Relaxed surfaces of Sc2GeTe (Cmcm)

Miller indices refer to the conventional cell with roughly a = 4.0 Å, b = 22.4 Å, c = 3.9 Å. A slab's termination, or an adsorbate's site, needn't be the most stable one. Unless it was free, the lattice is the bulk crystal's, which may come from another functional.

A (010) slab (2 Ge, 4 Sc and 2 Te atoms), relaxed in r2SCAN:
8
Lattice="3.938 0 0 0 3.9923 0 0 0 23.5369" pbc="T T F"
Te 0.985 0 7.38
Sc 2.954 1.996 8.199
Sc 0.985 0 10.4
Ge 2.954 1.996 10.842
Ge 0.985 1.996 12.695
Sc 2.954 0 13.137
Sc 0.985 1.996 15.338
Te 2.954 0 16.157

A (111) slab (8 Ge, 16 Sc and 8 Te atoms), relaxed in r2SCAN:
32
Lattice="5.6077 0 0 -1.4211 11.4409 0 0 0 24.4062" pbc="T T F"
Ge 5.089 0.365 7.535
Te 2.151 3.69 7.537
Sc 2.234 0.795 7.805
Te -0.583 6.662 7.835
Sc 4.945 3.006 7.94
Sc 2.226 7.187 8.332
Ge 2.217 9.855 8.338
Sc -0.627 9.482 8.673
Sc 4.983 0.564 10.346
Ge 2.178 0.17 10.417
Sc 2.199 2.858 10.509
Te 5.004 3.522 10.717
Sc -0.546 6.87 10.877
Te 2.245 6.17 10.958
Sc 2.195 9.161 11.243
Ge -0.624 9.521 11.379
Ge 3.62 11.3 13.028
Sc 2.222 0.219 13.163
Te 2.171 3.21 13.448
Sc 4.962 2.51 13.529
Te -0.587 5.858 13.689
Sc 2.218 6.522 13.897
Ge 2.239 9.209 13.989
Sc -0.566 8.816 14.06
Sc 3.622 11.339 15.734
Sc 2.191 2.193 16.074
Ge 0.779 10.965 16.068
Sc -0.528 6.374 16.466
Te 5 2.718 16.571
Sc 2.183 8.585 16.601
Te 2.266 5.689 16.869
Ge -0.672 9.015 16.872

A (131) slab (8 Ge, 16 Sc and 8 Te atoms), relaxed in r2SCAN:
32
Lattice="5.6077 0 0 1.3444 12.1084 0 0 0 24.4724" pbc="T T F"
Te 2.27 4.822 7.064
Sc 5.079 5.253 7.738
Ge 6.504 9.825 8.094
Ge 5.059 7.771 8.428
Sc 3.644 10.161 8.457
Sc 2.21 7.288 8.613
Te 2.216 0.871 8.875
Sc 5.012 0.163 9.167
Te 5.082 3.409 9.893
Sc 2.289 4.162 10.016
Ge 3.601 8.885 10.828
Sc 6.405 9.275 10.866
Sc 5.037 6.269 10.99
Ge 2.218 6.595 11.221
Sc 3.611 11.46 11.605
Te 6.416 12.017 11.996
Te 2.264 2.462 12.477
Sc 5.069 3.02 12.867
Ge 6.463 7.884 13.252
Sc 3.643 8.211 13.483
Sc 2.275 5.205 13.606
Ge 5.079 5.595 13.645
Sc 6.391 10.318 14.456
Te 3.598 11.071 14.579
Sc 2.324 2.208 15.305
Te 5.119 1.5 15.597
Sc 0.862 7.192 15.859
Sc 5.036 4.319 16.015
Ge 3.621 6.709 16.044
Ge 2.176 4.655 16.379
Sc 3.601 9.227 16.734
Te 6.41 9.658 17.408

A (151) slab (10 Ge, 20 Sc and 10 Te atoms), relaxed in r2SCAN:
40
Lattice="5.6077 0 0 -1.4978 13.3437 0 0 0 27.7866" pbc="T T F"
Te 5.104 1.758 7.207
Sc 2.302 2.072 7.912
Sc 5.044 3.859 9.225
Ge 2.282 4.356 9.153
Ge 3.727 6.43 9.202
Sc 0.869 6.697 9.6
Te 0.83 13.212 9.628
Sc 5.139 0.606 10.021
Te 0.779 9.349 10.58
Sc 3.574 8.638 10.69
Sc 2.276 2.373 11.369
Ge 5.067 2.701 11.679
Ge 0.834 4.987 11.673
Sc 3.622 5.335 11.825
Te 3.636 11.649 11.948
Sc 0.838 12.231 12.355
Sc 0.845 7.314 12.978
Te 3.652 7.819 13.396
Sc 5.117 0.781 13.655
Ge 2.329 1.12 13.864
Ge 3.662 3.478 13.922
Sc 0.874 3.817 14.132
Te 0.841 10.122 14.39
Sc 3.649 10.627 14.808
Sc 3.656 5.711 15.432
Te 0.858 6.293 15.839
Sc 0.871 12.607 15.961
Ge 0.925 1.897 16.108
Ge 3.659 12.954 16.114
Sc 3.715 2.225 16.418
Sc 0.919 9.304 17.097
Te 3.715 8.592 17.207
Sc 0.852 3.992 17.765
Te 3.663 4.729 18.159
Sc 3.624 11.245 18.186
Ge 3.709 0.242 18.634
Sc 0.948 0.739 18.562
Ge 0.766 11.511 18.584
Sc 3.69 2.526 19.874
Te 0.887 2.84 20.579

A (111) slab (8 Ge, 16 Sc and 8 Te atoms), relaxed in r2SCAN:
32
Lattice="5.6077 0 0 -1.4211 11.4409 0 0 0 25.6969" pbc="T T F"
Te -0.688 7.047 7.063
Sc 2.102 7.653 7.662
Ge 2.256 10.26 7.979
Sc -0.606 9.73 8.115
Ge 2.221 0.38 9.34
Te 5.03 3.533 9.62
Sc 4.992 0.652 9.734
Sc 2.228 2.959 10.03
Te 2.191 6.213 10.127
Sc -0.614 6.955 10.115
Sc 2.167 9.204 10.617
Ge -0.638 9.57 10.794
Sc 2.225 0.256 12.285
Ge 3.593 11.316 12.316
Sc 5.08 2.572 12.55
Te 2.264 3.198 12.839
Te -0.612 5.838 12.857
Sc 2.179 6.464 13.147
Sc -0.574 8.78 13.412
Ge 2.244 9.161 13.38
Ge 0.868 10.908 14.903
Sc 3.671 11.273 15.08
Sc 2.265 2.081 15.582
Te 5.068 2.823 15.57
Sc -0.577 6.078 15.667
Sc 2.267 8.384 15.963
Te 2.229 5.504 16.076
Ge -0.57 8.657 16.357
Sc 0.836 10.747 17.582
Ge 3.581 10.217 17.717
Sc 5.157 1.383 18.035
Te 2.339 1.989 18.634

A (132) slab (12 Ge, 24 Sc and 12 Te atoms), relaxed in r2SCAN:
48
Lattice="8.9029 0 0 3.5322 11.6596 0 0 0 25.1416" pbc="T T F"
Sc 4.169 3.855 7.72
Te 6.733 4.876 7.775
Ge 4.102 1.292 8.136
Te 9.463 8.102 8.119
Sc 9.433 10.926 8.075
Ge 11.955 11.639 8.548
Sc 6.693 2.233 9.045
Sc 9.16 4.763 9.253
Sc 3.012 9.034 9.349
Sc 5.703 11.411 9.522
Te 3 5.538 9.644
Ge 9.375 2.084 9.68
Te 5.732 8.523 9.89
Ge 4.841 0.178 10.359
Sc 3.117 2.674 10.592
Sc 5.717 5.097 10.665
Sc 8.415 9.161 10.756
Sc 7.543 0.06 11.266
Ge 5.734 2.518 11.549
Te 8.333 6.036 11.606
Ge 1.272 0.679 11.982
Te 11.009 8.829 12.014
Sc 8.379 3.109 12.179
Sc 2.125 5.556 12.571
Sc 4.795 9.715 12.57
Sc 3.911 0.502 12.962
Te 4.814 6.441 13.127
Ge 2.115 2.932 13.16
Te 7.49 9.234 13.536
Ge 6.556 1.092 13.593
Sc 4.747 3.551 13.876
Sc 7.407 6.109 14.386
Sc 9.173 0.937 14.549
Sc 10.106 10.173 14.477
Ge 7.449 3.433 14.783
Te 10.091 6.747 15.251
Ge 2.915 1.527 15.462
Te 3.919 9.732 15.497
Sc 1.216 3.86 15.619
Sc 3.908 6.236 15.793
Sc 6.662 10.507 15.888
Sc 5.597 1.378 16.096
Ge 3.867 3.631 16.594
Ge 8.188 2.318 17.006
Te 6.359 7.169 17.023
Sc 6.389 4.345 17.066
Te 9.089 10.394 17.366
Sc 11.653 11.415 17.422
